Relaxed point defects in Mg4AgGaS6 (P3)

Each is one defect in a periodic cell, named by the atoms that it adds and removes. Nearby atoms may have rearranged, and its site needn't be the most stable one. Unless it was free, the lattice is the bulk crystal's, which may come from another functional.

S in place of one Mg atom (Ag4Ga4Mg15S25, charge +2), loosely relaxed in r2SCAN:
48
Lattice="-6.9428 0 6.4362 3.4714 -6.0126 6.4362 0 12.0252 6.4362" pbc="T T T"
S -0.063 -0.138 2.125
S 0.029 4.017 2.519
Mg -1.224 2.088 3.068
S -1.293 1.906 5.539
S -0.94 -2.047 5.603
S -4.391 0.083 5.71
S -1.17 6.308 5.65
S 2.115 -3.914 5.786
Ga -3.42 2.042 6.378
Ag -0.043 4.004 6.409
S -0.139 11.781 6.439
Ag -3.303 -2.009 6.499
Mg 0.008 0.051 6.488
Mg -3.483 6.019 6.501
Ga 0.151 7.874 6.536
S -0.059 -4.011 8.726
S -3.441 2.034 8.687
S 0.045 7.952 8.799
S 0.014 -0.007 8.897
S -3.468 6.015 8.916
S -3.458 -2.054 9.034
S -0.004 3.983 8.988
S -3.511 9.993 8.988
Mg -4.514 0.007 9.502
Mg 2.297 4 9.546
Mg 2.337 -0.006 9.619
Mg -1.156 1.988 9.639
Mg -4.618 4.004 9.65
Mg -4.67 7.99 9.623
Mg -1.249 9.853 9.622
Mg -1.151 -1.994 9.666
Mg -1.171 5.955 9.656
S -4.692 0.265 11.957
S -0.985 -2.086 12.106
S -1.346 1.886 12.09
S -4.473 3.971 12.113
S -1.162 6.233 12.1
S -4.744 7.962 12.111
S 2.437 3.979 12.327
Ag -3.491 -1.816 12.831
Ga -3.505 2.039 12.799
Ag -0.214 4.004 12.906
Ga -0.057 8.05 12.862
Mg -3.456 6.028 12.976
S -3.495 1.999 15.136
S -3.46 6.015 15.435
Mg -1.127 5.997 16.117
Mg -4.608 8.016 16.189

S in place of one Mg atom (Ag4Ga4Mg15S25, charge -2), relaxed in r2SCAN:
48
Lattice="-6.9428 0 6.4362 3.4714 -6.0126 6.4362 0 12.0252 6.4362" pbc="T T T"
S -0.089 3.873 2.303
S 0.137 -0.049 2.52
Mg -1.146 1.939 3.213
S -1.12 6.286 5.615
S 2.178 -4.167 5.68
S -4.555 0.218 5.733
S -1.21 1.843 5.657
S -0.882 -2.086 5.761
Ga -3.339 2.065 6.409
Ag -0.118 4.081 6.384
Ga -0.001 7.999 6.424
Mg -6.868 0.006 6.543
Ag -3.403 -1.995 6.575
Mg 0.303 -0.097 6.766
S 0.013 -4.227 8.732
S -3.634 2.193 8.715
S -0.903 0.252 8.807
S 0.029 8.059 8.773
S 1.398 -0.966 8.888
S -3.502 6.063 8.866
S -0.004 4.131 8.989
S -3.36 -2.16 9.114
S -3.394 9.981 9.114
Mg -0.859 -2.019 9.545
Mg -4.385 -0.02 9.57
Mg -4.824 4.162 9.648
Mg -1.185 6.097 9.62
Mg -4.719 8.036 9.639
Mg 2.294 3.913 9.664
Mg -1.34 2.32 9.759
Mg -1.078 10.036 9.754
S -0.84 -2.063 12.021
S -4.508 0.276 12.003
S -4.478 3.974 12.08
S 2.535 3.962 12.133
S -1.18 6.215 12.087
S -4.76 7.968 12.135
S -1.266 2.053 12.177
Ag -3.331 -1.974 12.618
Mg 0.085 0.076 12.827
Ga -3.429 2.081 12.902
Mg -3.487 6.033 12.931
Ga 0.036 7.979 12.869
Ag 0.074 4.107 12.997
S -3.484 2.027 15.15
S -3.46 5.94 15.368
Mg -4.622 7.946 16.108
Mg -1.158 5.917 16.163

S in place of one Mg atom (Ag4Ga4Mg15S25, charge -4), loosely relaxed in r2SCAN:
48
Lattice="-6.9428 0 6.4362 3.4714 -6.0126 6.4362 0 12.0252 6.4362" pbc="T T T"
S -0.006 0.073 2.434
S 0.042 4.062 2.478
Mg -1.137 2.033 3.119
S 2.127 -4.083 5.638
S -1.176 2.002 5.626
S -1.07 -2.066 5.668
S -0.783 5.886 5.681
S -4.469 0.44 5.955
Ga 0.053 8.115 6.163
Ga 0.065 -3.912 6.437
Mg -0.058 0.005 6.438
Ga -3.302 2.222 6.429
Mg -3.121 6.425 6.388
Ag 0.282 3.819 6.627
S -0.009 8.183 8.604
S -0.04 -3.987 8.777
S -3.324 2.203 8.782
S 0.008 0.079 8.905
S -3.514 6.303 8.857
S -3.424 -1.919 9.076
S -0.02 4.2 9.078
S -3.479 10.165 9.069
Mg -4.648 0.142 9.437
Mg -4.572 4.204 9.547
Mg -1.195 6.238 9.57
Mg -1.134 10.154 9.606
Mg -1.109 -1.963 9.712
Mg 2.347 0.022 9.718
Mg -1.027 2.151 9.81
Mg -4.859 8.375 9.929
Mg 2.245 4.002 9.977
S -6.278 10.062 11.426
S 1.333 2.635 11.933
S -4.745 0.103 11.985
S -4.374 3.891 12.01
S -1.114 6.31 12.043
S -1.566 1.814 12.135
S -0.786 -1.832 12.15
S -4.575 7.616 12.232
Ag -3.38 -2.084 12.759
Ga -3.663 1.883 12.819
Ag -3.574 9.965 12.923
Ag -0.315 4.154 13.023
Mg -3.29 5.824 13.03
S -3.617 2.028 15.111
S -3.548 6.083 15.382
Mg -4.692 8.115 16.079
Mg -1.408 5.826 16.554

S in place of one Mg atom (Ag4Ga4Mg15S25, charge +1, atomic moments summing to 0.7 μB), relaxed in r2SCAN:
48
Lattice="-6.9428 0 6.4362 3.4714 -6.0126 6.4362 0 12.0252 6.4362" pbc="T T T"
S -0.106 -0.203 2.216
S 0.044 4.013 2.513
Mg -1.201 2.055 3.049
S -1.215 1.975 5.531
S -0.977 -2.028 5.621
S -1.165 6.243 5.65
S 2.154 -3.862 5.746
S -4.371 0.196 5.651
Ga -3.363 2.065 6.321
Ga 0.01 -3.932 6.385
Mg 0.007 0.062 6.447
Ag -3.384 -1.968 6.474
Ag 0.023 4.027 6.463
Mg -3.472 6.025 6.498
Ga 0.101 7.876 6.525
S -0.174 11.566 6.539
S -0.033 -3.994 8.698
S -3.429 2.039 8.659
S 0.047 7.936 8.805
S 0.018 -0.001 8.868
S -3.462 6.021 8.918
S -3.454 -2.043 9.006
S 0.013 3.98 9.033
S -3.539 9.986 9.007
Mg -4.549 0.005 9.453
Mg -1.148 -1.995 9.639
Mg 2.331 -0.028 9.619
Mg -1.163 1.982 9.633
Mg -4.605 3.996 9.639
Mg 2.311 3.996 9.619
Mg -4.685 7.987 9.642
Mg -1.16 5.956 9.675
Mg -1.276 9.817 9.663
S -4.686 0.283 11.929
S -0.951 -2.053 12.077
S -1.36 1.872 12.084
S -4.433 3.997 12.104
S -1.154 6.27 12.103
S -4.773 7.961 12.12
S 2.312 3.819 12.383
Ag -3.457 -1.783 12.83
Ga -3.515 2.042 12.793
Ag -0.316 4.015 12.931
Mg -3.44 6.062 12.984
S -3.508 1.992 15.139
S -3.46 6.004 15.436
Mg -1.112 6.029 16.118
Mg -4.597 8.026 16.195

S in place of one Mg atom (Ag4Ga4Mg15S25, charge -1, atomic moments summing to 0.6 μB), relaxed in r2SCAN:
48
Lattice="-6.9428 0 6.4362 3.4714 -6.0126 6.4362 0 12.0252 6.4362" pbc="T T T"
S 0.003 3.891 2.381
S 0.064 -0.021 2.5
Mg -1.178 1.957 3.234
S -1.133 6.255 5.574
S 2.177 -4.14 5.676
S -0.893 -2.061 5.746
S -4.571 0.215 5.724
S -1.239 1.883 5.677
Ga -3.38 2.044 6.418
Ag -0.065 4.11 6.399
Mg -3.374 6.086 6.429
Ga -0.015 7.992 6.384
Ag -3.408 -2.021 6.524
Mg -6.895 -0.008 6.51
Mg 0.209 0.005 6.615
S -0.01 -4.166 8.733
S -3.535 2.11 8.741
S 0.029 8.07 8.737
S 1.444 -1.074 8.83
S -0.548 0.21 8.915
S -3.474 6.062 8.884
S 0.007 4.123 8.982
S -3.404 -2.072 9.081
S -3.426 9.983 9.092
Mg -1.01 -2.061 9.626
Mg -4.516 -0.002 9.607
Mg 2.312 3.929 9.639
Mg -1.152 6.105 9.618
Mg -4.731 8.026 9.631
Mg -4.673 4.113 9.671
Mg -1.115 10.024 9.723
Mg -1.281 2.309 9.787
S -4.525 0.266 12.031
S -0.884 -2.063 12.081
S 2.515 3.949 12.106
S -4.461 3.962 12.098
S -1.165 6.226 12.083
S -4.772 7.958 12.12
S -1.272 2.021 12.192
Ag -3.383 -1.997 12.678
Ga -3.43 2.073 12.926
Mg -3.475 6.044 12.923
Ga 0.027 7.997 12.855
Ag 0.067 4.104 12.978
S -3.516 1.982 15.167
S -3.463 5.975 15.359
Mg -1.164 5.928 16.145
Mg -4.624 7.985 16.086

S in place of one Mg atom (Ag4Ga4Mg15S25, charge -3, atomic moments summing to 0.7 μB), loosely relaxed in r2SCAN:
48
Lattice="-6.9428 0 6.4362 3.4714 -6.0126 6.4362 0 12.0252 6.4362" pbc="T T T"
S 0.002 0.044 2.454
S 0.056 4.067 2.51
Mg -1.101 2.028 3.112
S 2.119 -4.031 5.636
S -1.221 1.962 5.611
S -1.155 -2.049 5.698
S -0.842 5.89 5.699
S -4.616 0.51 5.793
Ga 0.037 7.986 6.295
Ga 0.042 -3.876 6.379
Mg -0.039 -0.004 6.423
Ga -3.343 2.195 6.396
Mg -3.169 6.357 6.415
Ag 0.244 3.788 6.561
S -0.003 -3.926 8.739
S -3.358 2.156 8.739
S -0.007 8.136 8.661
S 0.033 0.087 8.895
S -3.494 6.261 8.876
S -3.44 -1.927 8.95
S 0.02 4.184 9.029
S -3.517 10.141 9.154
Mg -4.648 0.101 9.505
Mg -4.561 4.163 9.567
Mg -1.178 6.179 9.608
Mg -1.142 10.137 9.638
Mg -1.146 -1.925 9.68
Mg 2.359 0.027 9.705
Mg -1.042 2.154 9.719
Mg 2.298 4.026 9.931
Mg -4.83 8.271 9.955
S -6.344 9.964 11.698
S 1.397 2.836 11.943
S -4.686 0.113 12.029
S -4.357 3.874 12.038
S -0.812 -1.843 12.128
S -1.464 1.875 12.101
S -1.11 6.3 12.067
S -4.581 7.562 12.278
Ag -3.896 10.079 12.731
Ag -3.361 -2.087 12.8
Ga -3.575 1.895 12.832
Ag -0.333 4.173 13.113
Mg -3.255 5.785 13.077
S -3.561 2.039 15.136
S -3.475 6.05 15.444
Mg -4.656 8.113 16.084
Mg -1.187 6.131 16.298

S in place of one Ga atom (Ag4Ga3Mg16S25, charge +1), loosely relaxed in r2SCAN:
48
Lattice="-6.9428 0 6.4362 3.4714 -6.0126 6.4362 0 12.0252 6.4362" pbc="T T T"
Mg -0.014 0.015 0.04
S 0 0.017 2.475
S -0.055 4.042 2.544
Mg -1.182 2.023 3.157
S -1.294 1.899 5.622
S 2.149 -4.085 5.664
S -0.951 -2.077 5.654
S -4.627 0.183 5.671
S -1.213 6.192 5.773
Ga -3.462 2.015 6.312
Ag -3.441 -2.026 6.444
Mg 0.021 0.007 6.455
Ag -0.038 3.994 6.451
Mg -3.522 6.033 6.525
Ga -0.017 8.011 6.458
S -3.458 2.041 8.627
S -0.016 -4.034 8.713
S -0.006 8.017 8.775
S 0.038 -0.001 8.871
S -3.505 6.048 8.938
S -3.452 -2.037 9.007
S 0.041 4.059 8.989
S -3.48 9.983 9.03
Mg -4.585 0.001 9.36
Mg -1.131 2.043 9.392
Mg -4.673 4.008 9.445
Mg -1.14 -2.016 9.591
Mg -1.164 6.027 9.635
Mg -1.166 10.01 9.627
Mg 2.332 0.039 9.758
Mg 2.314 3.975 9.786
Mg -4.668 8.038 9.797
S -4.486 0.283 11.903
S -1.423 1.963 11.916
S -4.457 3.76 11.974
S -0.982 -2.063 12.06
S -1.171 6.188 12.102
S 2.417 3.918 12.235
S -4.783 7.851 12.244
S -3.47 1.981 12.643
Ga -0.005 8.008 12.832
Ag -3.449 -2.04 12.87
Ag -0.076 3.948 12.916
Mg -3.434 5.967 13.003
S -3.476 5.971 15.407
S -3.475 2.015 15.549
Mg -1.143 5.98 16.082
Mg -4.641 8.001 16.066

Ag in place of one S atom (Ag5Ga4Mg16S23, charge +1), loosely relaxed in r2SCAN:
48
Lattice="-6.9428 0 6.4362 3.4714 -6.0126 6.4362 0 12.0252 6.4362" pbc="T T T"
S -0.06 0.038 2.442
S -0.015 4.058 2.549
Mg -1.199 2.064 3.179
S 2.083 -4.168 5.611
S -1.283 1.948 5.629
S -1.169 6.212 5.647
S -0.999 -2.066 5.672
S -4.621 0.214 5.714
Ga -3.423 2.037 6.374
Ga -0.01 8.022 6.379
Ag -3.499 -2.028 6.525
Mg -0.056 0.03 6.472
Ag -0.004 4.059 6.469
Mg -3.463 6.07 6.493
S -0.028 -3.982 8.726
S -3.442 2.101 8.692
S -0.025 8.046 8.701
S 0.005 0.04 8.881
S -3.481 6.062 8.914
S -0.007 4.048 9.003
S -3.486 10.054 9.009
S -3.497 -1.951 9.119
Mg -4.655 0.097 9.269
Mg -1.149 -1.972 9.612
Mg 2.318 0.068 9.638
Mg 2.3 4.018 9.609
Mg -4.639 4.067 9.642
Mg -1.155 6.045 9.639
Mg -4.655 8.068 9.644
Mg -1.189 10.015 9.639
Mg -1.143 2.059 9.65
S -0.962 -2.064 12.072
Ag -4.286 -0.349 12.093
S -1.351 1.91 12.087
S -4.498 3.897 12.077
S 2.453 3.902 12.068
S -1.181 6.21 12.096
S -4.794 7.929 12.113
Ga -3.534 1.96 12.8
Ga -0.056 8.019 12.847
Ag -0.018 4 12.89
Mg -3.487 5.991 12.908
Mg 3.433 5.965 12.867
Ag -3.192 -2.668 13.071
S -3.484 2.026 15.138
S -3.469 6.038 15.342
Mg -4.675 8.025 16.022
Mg -1.156 6.029 16.101

Ag in place of one S atom (Ag5Ga4Mg16S23, charge +3), loosely relaxed in r2SCAN:
48
Lattice="-6.9428 0 6.4362 3.4714 -6.0126 6.4362 0 12.0252 6.4362" pbc="T T T"
S -0.078 0.004 2.368
S 0.031 4.092 2.426
Mg -1.206 2.043 3.011
S -1.09 -2.222 5.521
S -1.295 1.948 5.498
S 1.993 -4.217 5.564
S -1.019 6.138 5.551
S -4.661 0.206 5.796
Ga -3.421 2.103 6.288
Mg -0.54 -0.116 6.44
Ga -0.085 8.031 6.395
Ag -0.022 3.95 6.541
Mg -3.219 5.967 6.46
Ag -3.373 -2.007 6.604
Mg -4.661 -0.022 8.488
S -3.46 2.081 8.604
S -0.067 -4.019 8.692
S -0.097 7.974 8.69
S 0.003 -0.013 8.754
S -3.541 6.067 8.866
S -0.102 3.99 9.042
S -3.568 10.053 8.951
S -3.514 -1.958 9.153
Mg -1.201 1.952 9.531
Mg -1.224 9.993 9.491
Mg -1.174 -2.003 9.553
Mg 2.275 0.056 9.565
Mg -4.591 4.009 9.643
Mg 2.178 4.077 9.72
Mg -1.214 6.01 9.67
Mg -4.606 8.082 9.781
S -0.94 -2.029 12
S -1.502 1.552 11.995
S -4.477 4.038 12.122
S -1.302 6.132 12.12
S 2.181 3.829 12.156
S -4.858 8.107 12.183
Ag -3.278 -2.639 12.806
Mg 3.265 5.916 12.805
Ga -0.111 7.931 12.83
Ag -0.37 3.837 12.901
Mg -3.596 6.203 12.978
Ga -2.883 2.908 13.133
Ag -2.578 -0.097 13.701
S -3.431 2.151 15.208
S -3.523 6.025 15.404
Mg -4.741 8.05 15.996
Mg -1.204 6.03 16.135

Ag in place of one S atom (Ag5Ga4Mg16S23, charge -1), relaxed in r2SCAN:
48
Lattice="-6.9428 0 6.4362 3.4714 -6.0126 6.4362 0 12.0252 6.4362" pbc="T T T"
S -0.123 -0.074 2.337
S 0.029 3.892 2.74
Mg -1.174 1.914 3.265
S -0.998 -2.068 5.634
S -4.683 0.203 5.622
S 2.191 -3.964 5.686
S -1.376 1.86 5.707
S -1.099 6.205 5.686
Mg 0.128 0.007 6.322
Ga 0.025 -3.971 6.387
Ga -3.519 2.002 6.401
Ag 0.094 3.965 6.414
Mg -3.411 6.03 6.42
Ga 0 8.075 6.359
Ag -3.462 -1.888 6.584
S -0.021 -3.985 8.711
S -3.518 2.033 8.697
S -0.007 8.032 8.706
S 0.086 -0.021 8.778
S -3.447 6.084 8.856
S -0.042 3.975 8.998
S -3.543 10.03 8.951
S -3.517 -1.84 9.133
Mg 2.31 3.938 9.499
Mg -1.15 -1.956 9.589
Mg -1.183 1.933 9.59
Mg -1.141 6.007 9.628
Mg -4.7 8.037 9.637
Mg -1.247 9.973 9.601
Mg 2.376 -0.039 9.677
Mg -4.813 0.138 9.715
Mg -4.574 4.092 9.695
Ag -5.183 1.862 11.727
S -0.924 -2.088 12.024
S -1.39 1.746 12.012
S 2.394 3.911 12.009
S -4.397 4.185 12.082
S -1.125 6.245 12.094
S -4.773 8.095 12.117
Ag -0.147 3.842 12.821
Mg 3.396 6.01 12.79
Mg -3.464 6.176 12.918
Ga -3.299 0.617 12.998
Ag -3.342 -1.909 13.071
S -3.476 1.92 15.163
S -3.52 6.09 15.366
Mg -1.18 6.036 16.042
Mg -4.653 8.13 16.087

Ag in place of one S atom (Ag5Ga4Mg16S23, charge -3), loosely relaxed in r2SCAN:
48
Lattice="-6.9428 0 6.4362 3.4714 -6.0126 6.4362 0 12.0252 6.4362" pbc="T T T"
S -0.084 -0.047 2.358
S 0.082 3.978 2.468
Mg -1.132 2.016 3.163
S 1.993 -4.4 5.548
S -1.119 1.755 5.516
S -1.174 6.087 5.616
S -1.135 -2.136 5.658
S -4.683 0.591 5.676
Mg 0.277 -0.125 6.187
Ga -0.061 7.934 6.311
Ag 0.017 3.845 6.413
Ga -3.252 2.637 6.697
S -0.021 -3.915 8.692
S -3.615 -2.089 8.7
S 0.081 0.052 8.702
S -0.095 7.972 8.68
S -3.505 5.984 8.896
S -0.043 3.976 8.999
S -3.52 10.111 9.168
S -3.484 1.788 9.269
Mg -1.312 -1.834 9.368
Mg 2.364 0.005 9.543
Mg 2.274 3.987 9.636
Mg -1.195 5.958 9.636
Mg -1.184 10 9.649
Mg -4.649 8.023 9.663
Mg -4.769 -0.232 9.769
Mg -1.113 1.922 9.825
Mg -4.576 3.904 9.771
S -1.622 -1.362 11.671
S 2.477 3.88 12.091
S -1.252 6.24 12.091
S -4.82 7.948 12.126
S -0.955 2.21 12.233
S -4.442 4.026 12.183
Ag -4.107 -0.434 12.252
Ag -3.752 10.314 12.613
Ga -3.35 1.901 12.73
Ga -0.081 8.04 12.819
Mg -6.852 11.92 12.832
Ag -3.16 -2.899 12.937
Mg -0.076 0.045 12.856
Mg -3.522 6.061 12.954
Ag 0.098 4.303 13.088
S -3.44 2.062 15.361
S -3.477 6.029 15.379
Mg -4.707 8.029 16.015
Mg -1.166 6.155 16.195

Ag in place of one S atom (Ag5Ga4Mg16S23, charge +2, atomic moments summing to 0.7 μB), loosely relaxed in r2SCAN:
48
Lattice="-6.9428 0 6.4362 3.4714 -6.0126 6.4362 0 12.0252 6.4362" pbc="T T T"
S -0.038 0.018 2.35
S 0.008 4.111 2.435
Mg -1.178 2.048 3.024
S -1.237 1.974 5.504
S 2.018 -4.221 5.552
S -1 -2.106 5.584
S -1.15 6.14 5.679
S -4.633 0.17 5.785
Ga -3.372 2.063 6.275
Ga -0.114 8.027 6.41
Ag -3.377 -2.089 6.525
Mg -0.383 -0.018 6.483
Ag 0.075 3.988 6.594
Mg -4.615 -0.031 8.477
S -3.452 2.085 8.574
S -0.039 -4.027 8.691
S -0.064 7.996 8.708
S 0.049 -0.009 8.805
S -3.548 6.082 8.839
S -3.484 -1.996 9.087
S -0.119 3.963 9.107
S -3.483 10.039 9.115
Mg -1.152 -2.002 9.554
Mg -1.23 1.913 9.591
Mg -4.596 4.038 9.627
Mg -1.235 6.02 9.608
Mg -1.142 10.015 9.561
Mg 2.308 0.09 9.7
Mg 2.198 4.014 9.69
Mg -4.668 8.057 9.745
S -1.915 1.171 11.833
S -0.923 -2.118 11.98
S -4.48 3.976 12.074
S -1.322 6.287 12.052
S 2.199 3.846 12.153
S -4.894 8.034 12.166
Ag -3.217 -2.702 12.816
Mg 3.304 5.913 12.785
Ga -0.082 8.001 12.826
Mg 0.011 0.006 12.854
Mg -3.622 6.107 12.929
Ga -2.612 3.027 13.058
Ag -0.279 4.204 13.078
Ag -3.084 -0.06 13.616
S -3.46 2.109 15.191
S -3.508 5.99 15.377
Mg -4.7 8.019 15.976
Mg -1.192 6.017 16.126

Ag in place of one S atom (Ag5Ga4Mg16S23, charge -2, atomic moments summing to 0.5 μB), relaxed in r2SCAN:
48
Lattice="-6.9428 0 6.4362 3.4714 -6.0126 6.4362 0 12.0252 6.4362" pbc="T T T"
S -0.064 -0.135 2.342
S 0.026 3.879 2.567
Mg -1.037 1.881 3.316
S -4.675 0.205 5.626
S -1.137 6.207 5.644
S 2.176 -4.054 5.668
S -1.016 -2.11 5.671
S -1.338 1.765 5.745
Mg 0.412 -0.142 6.266
Ga -0.007 8.046 6.349
Ga 0.032 -3.994 6.406
Ga -3.488 1.996 6.434
Ag -0.06 3.967 6.443
Ag -3.444 -1.851 6.617
S 0.049 -4.012 8.734
S -3.514 1.98 8.739
S 0.002 8.001 8.707
S 0.115 -0.047 8.756
S -3.425 6.074 8.833
S -0.025 3.968 9.017
S -3.508 10.01 8.98
S -3.465 -1.871 9.141
Mg 2.329 3.94 9.534
Mg -1.096 -1.983 9.626
Mg 2.414 -0.067 9.624
Mg -1.16 1.903 9.567
Mg -4.599 4.076 9.626
Mg -1.138 5.99 9.641
Mg -1.21 9.953 9.641
Mg -4.665 8.016 9.676
Mg -4.796 0.055 9.907
Ag -5.319 2.035 11.643
S -1.357 1.778 11.996
S 2.389 3.898 12.032
S -4.583 4.394 12.003
S -0.976 -2.109 12.077
S -1.141 6.226 12.109
S -4.77 8.146 12.148
Ag -3.746 -1.656 12.846
Mg 0.022 0.007 12.832
Ag -0.143 3.873 12.848
Mg 3.424 5.976 12.813
Ga -3.446 0.865 12.895
Mg -3.471 6.218 12.935
S -3.434 1.95 15.238
S -3.483 6.079 15.376
Mg -1.137 6.028 16.061
Mg -4.635 8.119 16.088

Ag in place of one Mg atom (Ag5Ga4Mg15S24, charge -1), relaxed in r2SCAN:
48
Lattice="-6.9428 0 6.4362 3.4714 -6.0126 6.4362 0 12.0252 6.4362" pbc="T T T"
Ag 0.006 -0.004 0.112
S 0 -0.008 2.646
S 0.001 4.015 2.57
Mg -1.16 2.004 3.204
S 2.116 -4.042 5.629
S -4.555 0.205 5.621
S -1.162 6.167 5.641
S -1.036 -2.094 5.667
S -1.288 1.951 5.674
Mg -0.006 -0.003 6.411
Ga -3.455 1.994 6.367
Ga -0.033 8.011 6.374
Ag -3.511 -1.99 6.454
Ag 0.032 4.014 6.457
Mg -3.463 6.01 6.466
S 0.007 -4.003 8.71
S -3.466 2.003 8.71
S -0.011 8.007 8.707
S -0.001 -0.001 8.867
S -3.474 6.009 8.901
S -3.46 -2.01 9.007
S 0.001 4.007 9.007
S -3.489 10.008 8.991
Mg -1.154 -2.024 9.631
Mg -4.619 -0.007 9.633
Mg 2.317 0.003 9.621
Mg -1.166 2.006 9.618
Mg -4.635 3.983 9.624
Mg -1.141 6.017 9.638
Mg -4.643 8.025 9.642
Mg -1.173 10.008 9.639
Mg 2.315 4.005 9.662
S -0.977 -2.082 12.091
S -4.614 0.202 12.102
S -1.324 1.887 12.079
S -4.433 3.93 12.081
S 2.437 3.852 12.074
S -1.161 6.211 12.085
S -4.811 7.902 12.09
Ga -3.466 2.007 12.826
Ga 0.013 8.04 12.811
Ag -3.485 -2.022 12.877
Ag -0.007 3.99 12.869
Mg -3.459 6.03 12.907
S -3.474 2.007 15.148
S -3.47 6.015 15.328
Mg -1.136 6.021 16.078
Mg -4.646 8.028 16.083

Ag in place of one Ga atom (Ag5Ga3Mg16S24, charge -2), loosely relaxed in r2SCAN:
48
Lattice="-6.9428 0 6.4362 3.4714 -6.0126 6.4362 0 12.0252 6.4362" pbc="T T T"
S -0.011 0.002 2.428
S -0.021 3.984 2.524
Mg -1.155 2.011 3.204
S 2.112 -4.167 5.619
S -1.045 -2.13 5.637
S -4.639 0.238 5.637
S -1.324 1.872 5.651
S -1.128 6.174 5.692
Ag -3.494 -1.943 6.441
Mg 0.029 -0.055 6.431
Ga -3.452 2.027 6.417
Ag 0.046 3.966 6.426
Ga 0.002 8.014 6.356
Mg -6.936 0.004 6.452
S 0 -4.006 8.711
S -3.464 2.011 8.718
S -0.006 8.014 8.715
S 0.011 -0.028 8.865
S -3.456 6.045 8.876
S -3.451 -2.02 8.979
S 0.007 4.033 8.986
S -3.465 10.026 9.036
Mg -1.152 -1.999 9.648
Mg -4.619 -0.014 9.649
Mg -4.651 4.046 9.644
Mg -1.158 6.003 9.641
Mg -1.153 10.007 9.616
Mg 2.345 0.007 9.659
Mg -1.112 2.011 9.658
Mg 2.31 3.965 9.67
Mg -4.666 8.021 9.674
S -4.741 -0.045 11.992
S -1.15 1.905 12.011
S -4.549 4.113 11.995
S -0.96 -2.085 12.095
S 2.486 3.943 12.14
S -1.178 6.199 12.108
S -4.766 7.993 12.152
Ag -3.491 -2.057 12.844
Ga -0.025 8.009 12.813
Mg 0.02 0.069 12.876
Ag -3.542 1.97 12.895
Ag -0.039 3.96 12.898
Mg -3.522 6.013 12.894
S -3.473 2 15.44
S -3.471 6.016 15.35
Mg -4.643 8.026 16.042
Mg -1.15 6.014 16.056

Ag in place of one Ga atom (Ag5Ga3Mg16S24, charge -1, atomic moments summing to 0.8 μB), relaxed in r2SCAN:
48
Lattice="-6.9428 0 6.4362 3.4714 -6.0126 6.4362 0 12.0252 6.4362" pbc="T T T"
S -0.011 -0.007 2.446
S -0.014 3.987 2.561
Mg -1.158 2.001 3.211
S 2.126 -4.162 5.634
S -1.035 -2.13 5.646
S -4.628 0.229 5.642
S -1.296 1.893 5.672
S -1.165 6.171 5.7
Ag -3.498 -1.957 6.437
Mg 0.029 -0.065 6.449
Ga -3.445 2.02 6.408
Ag 0.095 4.021 6.401
Ga -0.01 8.01 6.389
Mg -6.931 -0.002 6.465
S 0.007 -4.011 8.713
S -3.477 2.003 8.716
S -0.004 8.009 8.724
S 0.007 -0.025 8.885
S -3.466 6.059 8.877
S -3.452 -2.029 8.974
S 0.01 4.03 8.97
S -3.474 10.02 9.029
Mg -1.156 -2.016 9.638
Mg -4.62 -0.037 9.637
Mg -1.137 2.015 9.595
Mg -4.635 4.043 9.594
Mg -1.157 6.007 9.638
Mg -1.162 10.002 9.625
Mg 2.341 0.01 9.654
Mg 2.314 3.964 9.676
Mg -4.684 8.034 9.675
S -4.703 -0.058 12.009
S -1.222 1.956 12.002
S -4.491 4.128 11.994
S -0.973 -2.091 12.093
S 2.469 3.928 12.145
S -1.161 6.193 12.104
S -4.793 7.971 12.145
Ag -3.576 1.996 12.8
Ga -0.011 8.009 12.821
Ag -3.473 -2.083 12.881
Mg -0.039 0.049 12.89
Ag -0.012 3.966 12.901
Mg -3.474 6.07 12.931
S -3.488 1.998 15.378
S -3.473 6.008 15.365
Mg -1.145 6.015 16.061
Mg -4.639 8.024 16.057

Mg in place of one S atom (Ag4Ga4Mg17S23, charge +2), relaxed in r2SCAN:
48
Lattice="-6.9428 0 6.4362 3.4714 -6.0126 6.4362 0 12.0252 6.4362" pbc="T T T"
S -0.045 0.033 2.388
S 0.005 4.091 2.611
Mg -1.157 2.065 3.161
S 2.053 -4.13 5.638
S -1.266 1.936 5.612
S -0.9 -1.986 5.701
S -1.16 6.187 5.726
S -4.68 0.254 5.817
Ga -3.366 2.116 6.386
Ga -0.045 8.02 6.447
Mg 0.151 0.12 6.473
Ag 0.006 4.028 6.537
Mg -3.424 6.085 6.572
Mg -4.643 -0.005 8.351
S -3.456 2.095 8.679
S -0.02 -4.006 8.752
S -0.007 8.07 8.765
S 0.05 0.067 8.877
S -3.494 6.055 8.976
S -0.06 4.06 9.072
S -3.511 10.021 9.084
Mg -1.058 -1.964 9.534
S -3.486 -1.698 9.543
Mg -1.162 10.045 9.646
Mg 2.333 0.1 9.724
Mg -1.153 2.046 9.66
Mg -4.63 4.046 9.733
Mg 2.249 4.046 9.663
Mg -1.172 6.072 9.71
Mg -4.723 8.02 9.688
Mg -3.107 -0.391 11.596
S -1.624 1.61 12.045
S -0.977 -2.022 12.067
S 2.305 3.831 12.125
Ag -3.435 10.025 12.131
S -4.507 3.908 12.161
S -1.216 6.203 12.176
S -4.824 7.943 12.18
Mg 3.222 5.929 12.83
Ga -4.019 1.785 12.919
Ag -0.207 3.835 12.921
Ga -0.082 8.024 12.868
Mg -3.526 5.994 12.994
Ag -3.246 -2.693 13.198
S -3.539 2.074 15.214
S -3.502 6.105 15.44
Mg -1.183 6.026 16.099
Mg -4.661 8.143 16.078
